Relaxed structures: Fm-3m Au(111) on P63/mmc CuS(0001)

7 cells of Au(111) on 4 of CuS(0001), with [12-3] along [11-20]; the film is strained by −2.4% and −2.4% in the plane and +3.2% along its normal. The learned potential PET-MAD placed the film on the substrate, for up to three pairs of terminations. DFT then relaxed up to 6 Å on each side of the interface, with the rest of the substrate held and the rest of the film rigid, and the same atoms of each slab alone.

The interface (Au35Cu24S24), relaxed in r2SCAN+rVV10:
83
Lattice="7.5099 0 0 -3.755 6.5038 0 0 0 40.32" pbc="T T F"
S 1.871 1.079 7.075
S 5.627 1.079 7.075
Cu -0.006 2.163 7.061
Cu 3.749 2.163 7.061
S -0.006 4.331 7.075
S 3.749 4.331 7.075
Cu -1.883 5.415 7.061
Cu 1.872 5.415 7.061
Cu 1.881 1.081 9.351
Cu 5.636 1.081 9.351
Cu 0.003 4.333 9.351
Cu 3.758 4.333 9.351
S -1.876 3.248 10.092
S 1.879 3.248 10.092
S -3.753 6.5 10.092
S 0.002 6.5 10.092
S 0 0 12.189
S 3.755 0 12.189
S -1.878 3.252 12.189
S 1.877 3.252 12.189
Cu 0 2.168 12.884
Cu 3.755 2.168 12.884
Cu -1.877 5.42 12.884
Cu 1.878 5.42 12.884
Cu 1.878 1.084 15.207
Cu 5.632 1.084 15.207
S 0 2.168 15.207
S 3.755 2.168 15.207
Cu 0 4.336 15.207
Cu 3.755 4.336 15.207
S -1.877 5.42 15.207
S 1.878 5.42 15.207
Cu 3.723 2.139 17.536
Cu -0.016 2.153 17.537
Cu -1.862 5.405 17.538
Cu 1.855 5.438 17.54
S 5.606 3.228 18.191
S 1.859 3.261 18.188
S 3.765 6.484 18.202
S -0.012 6.498 18.283
S 5.586 3.191 20.31
S 1.846 3.3 20.303
S -3.697 6.468 20.318
S 3.744 0.001 20.415
Cu 5.724 1.02 21.01
Cu -0.091 4.283 20.974
Cu 1.862 1.184 21.052
Cu 3.751 4.299 21.09
Au -0.019 2.019 23.112
Au 2.671 2.925 23.25
Au -2.153 3.888 23.284
Au 3.175 5.742 23.297
Au 2.115 0.142 23.422
Au 4.804 1.101 23.435
Au 0.532 4.794 23.435
Au 6.442 0.784 25.807
Au 1.584 1.735 25.797
Au 4.266 2.649 25.828
Au -0.568 3.553 25.804
Au 2.135 4.5 25.828
Au -2.7 5.425 25.831
Au -0.017 6.36 25.861
Au 0.52 0.511 28.254
Au 3.202 1.44 28.254
Au 5.884 2.369 28.254
Au 1.056 3.299 28.254
Au 3.739 4.228 28.254
Au -1.089 5.157 28.254
Au 1.593 6.086 28.254
Au 2.131 0.195 30.71
Au 4.813 1.124 30.71
Au -0.015 2.053 30.71
Au 2.667 2.982 30.71
Au -2.161 3.911 30.71
Au 0.521 4.84 30.71
Au 3.203 5.769 30.71
Au 6.424 0.814 33.229
Au 1.596 1.743 33.229
Au 4.278 2.672 33.229
Au -0.55 3.602 33.229
Au 2.132 4.531 33.229
Au -2.695 5.46 33.229
Au -0.013 6.389 33.229

The strained slab of Fm-3m Au(111) alone (Au35), relaxed in r2SCAN+rVV10:
35
Lattice="7.5099 0 0 -3.755 6.5038 0 0 0 23.04" pbc="T T F"
Au 2.136 0.149 6.592
Au 4.818 1.078 6.592
Au -0.01 2.007 6.592
Au 2.672 2.936 6.592
Au -2.156 3.865 6.592
Au 0.527 4.794 6.592
Au 3.209 5.724 6.592
Au 6.427 0.771 9.09
Au 1.599 1.7 9.09
Au 4.281 2.629 9.09
Au -0.547 3.558 9.09
Au 2.135 4.487 9.09
Au -2.693 5.416 9.09
Au -0.011 6.346 9.09
Au 0.524 0.466 11.524
Au 3.206 1.395 11.524
Au 5.888 2.324 11.524
Au 1.06 3.253 11.524
Au 3.742 4.182 11.524
Au -1.085 5.111 11.524
Au 1.597 6.04 11.524
Au 2.135 0.149 13.981
Au 4.817 1.078 13.981
Au -0.011 2.007 13.981
Au 2.671 2.937 13.981
Au -2.157 3.866 13.981
Au 0.525 4.795 13.981
Au 3.207 5.724 13.981
Au 6.428 0.769 16.5
Au 1.6 1.698 16.5
Au 4.282 2.627 16.5
Au -0.546 3.556 16.5
Au 2.136 4.485 16.5
Au -2.691 5.414 16.5
Au -0.009 6.343 16.5

The interface (Au35Cu24S24), relaxed in r2SCAN+rVV10:
83
Lattice="7.5099 0 0 -3.755 6.5038 0 0 0 40.32" pbc="T T F"
Cu -0.025 2.156 7.08
Cu 3.73 2.156 7.08
Cu -1.903 5.407 7.08
Cu 1.852 5.407 7.08
S 1.853 3.238 7.279
S 5.609 3.238 7.279
S -0.024 6.49 7.279
S 3.731 6.49 7.279
S 3.732 0.001 9.466
S 7.487 0.001 9.466
S 1.854 3.253 9.466
S 5.609 3.253 9.466
Cu 1.853 1.084 10.153
Cu 5.608 1.084 10.153
Cu -0.024 4.336 10.153
Cu 3.731 4.336 10.153
S 1.878 1.084 12.461
S 5.632 1.084 12.461
Cu 0 2.168 12.461
Cu 3.755 2.168 12.461
S 0 4.336 12.461
S 3.755 4.336 12.461
Cu -1.877 5.42 12.461
Cu 1.878 5.42 12.461
Cu 1.878 1.084 14.784
Cu 5.632 1.084 14.784
Cu 0 4.336 14.784
Cu 3.755 4.336 14.784
S 0 0 15.479
S 3.755 0 15.479
S -1.878 3.252 15.479
S 1.877 3.252 15.479
S 3.754 0 17.581
S 5.626 3.246 17.581
S 1.872 3.259 17.58
S -3.749 6.502 17.58
Cu -0.002 2.168 18.255
Cu 3.744 2.165 18.266
Cu -1.873 5.414 18.266
Cu 1.877 5.429 18.265
S 3.732 2.148 20.534
S 0.006 2.163 20.504
S -1.845 5.397 20.534
S 1.885 5.447 20.533
Cu 3.76 4.331 20.785
Cu 1.85 1.058 21.002
Cu 5.636 1.119 21.002
Cu 0.041 4.312 20.992
Au 0.548 0.624 23.384
Au 3.232 1.559 23.354
Au 5.915 2.485 23.382
Au 1.088 3.411 23.384
Au 3.768 4.34 23.419
Au -1.065 5.266 23.355
Au 1.628 6.196 23.355
Au 6.44 0.918 25.825
Au 1.616 1.859 25.827
Au 4.295 2.779 25.833
Au -0.541 3.714 25.827
Au 2.144 4.643 25.833
Au -2.677 5.574 25.834
Au 0.002 6.5 25.803
Au 2.13 0.258 28.253
Au 4.812 1.187 28.253
Au -0.016 2.116 28.253
Au 2.666 3.045 28.253
Au -2.162 3.974 28.253
Au 0.521 4.903 28.253
Au 3.203 5.832 28.253
Au 0.527 0.565 30.709
Au 3.209 1.494 30.709
Au 5.891 2.424 30.709
Au 1.063 3.353 30.709
Au 3.746 4.282 30.709
Au -1.082 5.211 30.709
Au 1.6 6.14 30.709
Au 6.429 0.877 33.228
Au 1.601 1.806 33.228
Au 4.283 2.735 33.228
Au -0.545 3.664 33.228
Au 2.137 4.593 33.228
Au -2.691 5.522 33.228
Au -0.008 6.451 33.228
